Relaxed structures: Zn(0001) on SiO2(111) (α-cristobalite structure)

The metal film is strained to fit the substrate, and the learned potential PET-MAD placed it. DFT then relaxed the substrate's upper half and the film's two nearest planes, with the rest of the film rigid.

The interface (64 O, 32 Si and 68 Zn atoms), relaxed in r2SCAN+rVV10:
164
Lattice="6.9253 0 0 0 15.1651 0 0 0 32.3184" pbc="T T F"
O 4.514 3.784 5.529
O 6.15 6.009 5.5
O 1.052 11.367 5.529
O 2.687 13.591 5.5
Si 4.799 5.378 5.773
Si 1.336 12.96 5.773
O 5.914 1.303 6.311
O 3.511 6.261 6.253
O 2.451 8.885 6.311
O 0.048 13.843 6.253
Si 4.87 2.553 6.587
Si 1.407 10.136 6.587
O 3.436 1.875 6.882
O 6.899 9.458 6.882
Si 6.654 0.058 7.12
Si 3.191 7.641 7.12
O 1.179 0.565 7.672
O 4.642 8.147 7.672
O 1.288 3.142 7.768
O 5.54 3.483 7.755
O 4.75 10.724 7.768
O 2.077 11.066 7.755
Si 2.195 1.812 7.913
Si 5.657 9.394 7.913
O 2.214 7.22 8.347
O 5.677 14.803 8.347
Si 0.019 3.789 8.517
Si 3.481 11.372 8.517
O 0.3 5.366 8.651
O 3.763 12.949 8.651
O 2.909 1.812 9.361
Si 1.39 6.3 9.413
O 6.372 9.394 9.361
Si 4.853 13.882 9.413
O 6.722 3.077 9.959
O 3.259 10.66 9.959
O 2.387 5.367 10.265
O 5.85 12.949 10.265
O 0.516 7.231 10.412
O 3.979 14.813 10.412
Si 3.456 1.141 10.718
Si 6.918 8.723 10.718
O 4.715 4.555 10.861
O 1.253 12.137 10.861
Si 5.622 3.244 11.119
Si 2.159 10.826 11.119
O 4.715 1.932 11.377
O 1.253 9.515 11.377
Si 3.463 5.339 11.508
Si 0 12.921 11.508
O 2.292 1.146 11.81
O 5.753 8.735 11.802
O 4.049 6.782 11.877
O 0.601 14.35 11.918
O 6.456 3.422 12.509
O 3.006 11.006 12.495
O 6.043 12.356 12.733
Si 1.493 0.177 12.82
O 2.656 4.762 12.778
Si 4.953 7.752 12.794
O 0.443 1.101 13.606
O 3.916 8.672 13.59
Si 0.014 2.63 13.827
O 5.97 6.974 13.761
Si 3.469 10.195 13.81
O 2.506 14.601 13.818
Si 2.077 4.8 14.307
Si 5.523 12.365 14.282
O 1.228 3.432 14.518
O 4.669 11.006 14.517
O 5.677 2.475 14.837
O 1.205 6.065 14.768
O 2.187 10.015 14.772
O 4.664 13.626 14.803
O 0.025 12.191 15.049
O 3.453 4.659 15.182
Si 6.638 6.809 15.259
Si 3.177 14.375 15.303
O 4.067 0.58 15.891
O 6.041 5.299 15.905
O 0.563 8.168 15.862
O 2.541 12.885 15.922
Si 5.154 1.706 16.139
O 5.225 7.625 16.079
Si 1.662 9.295 16.106
O 1.805 0.065 16.188
Si 1.087 12.239 16.241
Si 4.591 4.712 16.293
O 2.858 8.483 16.948
O 1.2 10.709 16.917
O 6.354 0.933 17.018
O 4.681 3.141 16.991
Si 4.132 7.493 17.195
Si 0.621 14.972 17.18
O 0.309 13.349 17.272
O 3.952 5.814 17.429
Zn 4.325 2.999 19.165
Zn 5.08 8.386 19.444
Zn 6.331 1.284 19.596
Zn 4.712 5.624 19.615
Zn 3.923 0.377 19.701
Zn 1.915 2.209 19.692
Zn 6.734 3.926 19.705
Zn 2.237 4.807 19.739
Zn 0.234 6.599 19.685
Zn 0.581 9.298 19.713
Zn 5.48 11.068 19.687
Zn 3.442 12.891 19.651
Zn 5.877 13.706 19.749
Zn 1.449 14.731 19.652
Zn 2.598 7.566 19.778
Zn 3.024 10.258 19.773
Zn 1.007 11.958 19.773
Zn 3.222 6.01 21.938
Zn 5.644 6.913 21.942
Zn 2.397 0.692 21.97
Zn 4.831 1.586 22.031
Zn 0.357 2.451 21.993
Zn 5.237 4.214 22.035
Zn 0.753 5.122 22.037
Zn 3.611 8.693 21.987
Zn 6.028 9.566 21.988
Zn 3.999 11.395 22.043
Zn 6.447 12.271 22.034
Zn 1.974 13.185 22.003
Zn 6.856 14.965 21.974
Zn 2.813 3.347 22.056
Zn 1.151 7.796 22.08
Zn 1.544 10.473 22.052
Zn 4.413 14.068 22.057
Zn 3.883 0.372 24.288
Zn 6.327 1.264 24.288
Zn 1.846 2.156 24.288
Zn 4.29 3.048 24.288
Zn 6.734 3.94 24.288
Zn 2.253 4.832 24.288
Zn 4.697 5.724 24.288
Zn 0.216 6.616 24.288
Zn 2.661 7.508 24.288
Zn 5.105 8.4 24.288
Zn 0.624 9.292 24.288
Zn 3.068 10.184 24.288
Zn 5.512 11.076 24.288
Zn 1.031 11.968 24.288
Zn 3.475 12.861 24.288
Zn 5.92 13.753 24.288
Zn 1.438 14.645 24.288
Zn 2.389 0.669 26.658
Zn 4.833 1.561 26.658
Zn 0.352 2.453 26.658
Zn 2.796 3.345 26.658
Zn 5.241 4.237 26.658
Zn 0.759 5.129 26.658
Zn 3.204 6.021 26.658
Zn 5.648 6.913 26.658
Zn 1.167 7.805 26.658
Zn 3.611 8.698 26.658
Zn 6.055 9.59 26.658
Zn 1.574 10.482 26.658
Zn 4.018 11.374 26.658
Zn 6.463 12.266 26.658
Zn 1.982 13.158 26.658
Zn 4.426 14.05 26.658
Zn 6.87 14.942 26.658

The substrate's slab alone (64 O and 32 Si atoms), relaxed in r2SCAN+rVV10:
96
Lattice="6.9253 0 0 0 15.1651 0 0 0 32.3184" pbc="T T F"
O 4.514 3.784 5.529
O 6.15 6.009 5.5
O 1.052 11.367 5.529
O 2.687 13.591 5.5
Si 4.799 5.378 5.773
Si 1.336 12.96 5.773
O 5.914 1.303 6.311
O 3.511 6.261 6.253
O 2.451 8.885 6.311
O 0.048 13.843 6.253
Si 4.87 2.553 6.587
Si 1.407 10.136 6.587
O 3.436 1.875 6.882
O 6.899 9.458 6.882
Si 6.654 0.058 7.12
Si 3.191 7.641 7.12
O 1.179 0.565 7.672
O 4.642 8.147 7.672
O 1.288 3.142 7.768
O 5.54 3.483 7.755
O 4.75 10.724 7.768
O 2.077 11.066 7.755
Si 2.195 1.812 7.913
Si 5.657 9.394 7.913
O 2.214 7.22 8.347
O 5.677 14.803 8.347
Si 0.019 3.789 8.517
Si 3.481 11.372 8.517
O 0.3 5.366 8.651
O 3.763 12.949 8.651
O 2.909 1.812 9.361
Si 1.39 6.3 9.413
O 6.372 9.394 9.361
Si 4.853 13.882 9.413
O 6.722 3.077 9.959
O 3.259 10.66 9.959
O 2.387 5.367 10.265
O 5.85 12.949 10.265
O 0.516 7.231 10.412
O 3.979 14.813 10.412
Si 3.456 1.141 10.718
Si 6.918 8.723 10.718
O 4.715 4.555 10.861
O 1.253 12.137 10.861
Si 5.622 3.244 11.119
Si 2.159 10.826 11.119
O 4.715 1.932 11.377
O 1.253 9.515 11.377
Si 3.463 5.339 11.508
Si 0 12.921 11.508
O 2.287 1.164 11.8
O 5.75 8.747 11.8
O 4.037 6.787 11.879
O 0.574 14.37 11.879
O 6.459 3.417 12.506
O 2.997 10.999 12.506
Si 1.492 0.171 12.78
O 2.614 4.766 12.754
Si 4.955 7.753 12.78
O 6.076 12.348 12.754
O 0.463 1.091 13.596
O 3.926 8.673 13.596
O 5.988 6.953 13.717
O 2.526 14.535 13.717
Si 0.001 2.612 13.821
Si 3.464 10.195 13.821
Si 2.068 4.79 14.292
Si 5.53 12.372 14.292
O 1.197 3.441 14.521
O 4.66 11.023 14.521
O 5.65 2.414 14.792
O 1.221 6.073 14.797
O 2.187 9.996 14.792
O 4.684 13.656 14.797
O 3.479 4.674 15.104
O 0.016 12.257 15.104
Si 6.627 6.8 15.224
Si 3.165 14.382 15.224
O 3.947 0.614 15.828
O 0.484 8.196 15.828
O 5.99 5.356 15.924
O 2.527 12.939 15.924
O 1.664 0.118 15.954
O 5.127 7.7 15.954
Si 5.033 1.751 16.117
Si 1.57 9.334 16.117
Si 4.554 4.687 16.299
Si 1.092 12.27 16.299
Si 3.843 7.342 16.724
Si 0.38 14.925 16.724
O 4.636 3.155 16.928
O 1.173 10.738 16.928
O 6.205 0.872 16.973
O 2.742 8.455 16.973
O 3.793 5.852 17.315
O 0.331 13.434 17.315

The strained film alone (68 Zn atoms), relaxed in r2SCAN+rVV10:
68
Lattice="6.9253 0 0 0 15.1651 0 0 0 32.3184" pbc="T T F"
Zn 3.967 0.307 19.555
Zn 6.412 1.199 19.555
Zn 1.931 2.091 19.555
Zn 4.375 2.983 19.555
Zn 6.819 3.875 19.555
Zn 2.338 4.767 19.555
Zn 4.782 5.659 19.555
Zn 0.301 6.551 19.555
Zn 2.745 7.443 19.555
Zn 5.19 8.335 19.555
Zn 0.709 9.227 19.555
Zn 3.153 10.119 19.555
Zn 5.597 11.011 19.555
Zn 1.116 11.903 19.555
Zn 3.56 12.796 19.555
Zn 6.004 13.688 19.555
Zn 1.523 14.58 19.555
Zn 2.472 0.593 21.879
Zn 4.916 1.485 21.879
Zn 0.435 2.377 21.879
Zn 2.879 3.269 21.879
Zn 5.323 4.161 21.879
Zn 0.842 5.053 21.879
Zn 3.286 5.945 21.879
Zn 5.731 6.837 21.879
Zn 1.25 7.729 21.879
Zn 3.694 8.622 21.879
Zn 6.138 9.514 21.879
Zn 1.657 10.406 21.879
Zn 4.101 11.298 21.879
Zn 6.545 12.19 21.879
Zn 2.064 13.082 21.879
Zn 4.509 13.974 21.879
Zn 0.028 14.866 21.879
Zn 3.965 0.299 24.141
Zn 6.41 1.191 24.141
Zn 1.928 2.083 24.141
Zn 4.373 2.976 24.141
Zn 6.817 3.868 24.141
Zn 2.336 4.76 24.141
Zn 4.78 5.652 24.141
Zn 0.299 6.544 24.141
Zn 2.743 7.436 24.141
Zn 5.188 8.328 24.141
Zn 0.706 9.22 24.141
Zn 3.151 10.112 24.141
Zn 5.595 11.004 24.141
Zn 1.114 11.896 24.141
Zn 3.558 12.788 24.141
Zn 6.002 13.68 24.141
Zn 1.521 14.572 24.141
Zn 2.472 0.597 26.511
Zn 4.916 1.489 26.511
Zn 0.435 2.381 26.511
Zn 2.879 3.273 26.511
Zn 5.323 4.165 26.511
Zn 0.842 5.057 26.511
Zn 3.286 5.949 26.511
Zn 5.731 6.841 26.511
Zn 1.249 7.733 26.511
Zn 3.694 8.625 26.511
Zn 6.138 9.517 26.511
Zn 1.657 10.409 26.511
Zn 4.101 11.301 26.511
Zn 6.545 12.194 26.511
Zn 2.064 13.085 26.511
Zn 4.508 13.978 26.511
Zn 0.027 14.87 26.511
